Relaxed point defects in Al2BiAs (I-42d)

Each is one defect in a periodic cell, named by the atoms that it adds and removes. Nearby atoms may have rearranged, and its site needn't be the most stable one. Unless it was free, the lattice is the bulk crystal's, which may come from another functional.

Mg in place of one Al atom (Al23As12Bi12Mg, atomic moments summing to 0.7 μB), relaxed in HSE06:
48
Lattice="3.0114 -9.0343 -5.9771 3.0114 9.0343 -5.9771 9.0343 -3.0114 5.9771" pbc="T T T"
Bi 6.009 -2.977 -8.994
Bi 5.995 3.003 -8.934
As 9.11 -0.11 -8.824
Al 4.531 -4.696 -7.506
Al 4.509 1.294 -7.46
Al 7.523 -1.338 -7.429
As 6.087 -5.943 -6.071
Bi 3.011 -3.009 -5.976
As 6.013 -0.012 -5.963
As 5.999 6.033 -5.981
Bi 9.063 -3.029 -5.931
Bi 15.034 -3 -5.943
Mg 4.885 -7.543 -4.478
Al 7.314 -4.518 -4.494
Al 13.308 -4.503 -4.533
Al 4.708 -1.501 -4.47
Al 10.772 -1.499 -4.471
Al 7.335 1.508 -4.509
Al 4.716 4.531 -4.494
Bi 9.023 -6.046 -2.98
As 6.007 -3.02 -2.992
As 12.041 -3.023 -2.977
Bi 2.991 0.005 -2.967
Bi 9.022 -0.01 -2.993
As 6.042 3.02 -3.034
As 12.035 3.007 -2.999
Al 10.555 -10.337 -1.504
Al 7.574 -7.783 -1.454
Al 4.486 -4.31 -1.503
Al 10.53 -4.316 -1.499
Al 1.449 -1.7 -1.484
Al 7.505 -1.719 -1.496
Al 10.527 1.713 -1.512
Al 4.529 1.764 -1.54
Al 7.519 4.314 -1.513
As 9.087 -9.052 0.035
Bi 6.034 -6.024 -0.024
As 9.027 -3.013 -0.013
Bi 5.985 0.005 -0.008
Bi 12.022 0.011 0.009
As 9.01 2.993 -0.015
Al 10.353 -7.528 1.516
Al 7.744 -4.529 1.469
Al 4.288 -1.515 1.501
Al 10.316 -1.51 1.497
Al 7.716 1.496 1.478
Bi 6.048 -3.019 2.985
As 9.026 0.013 2.981
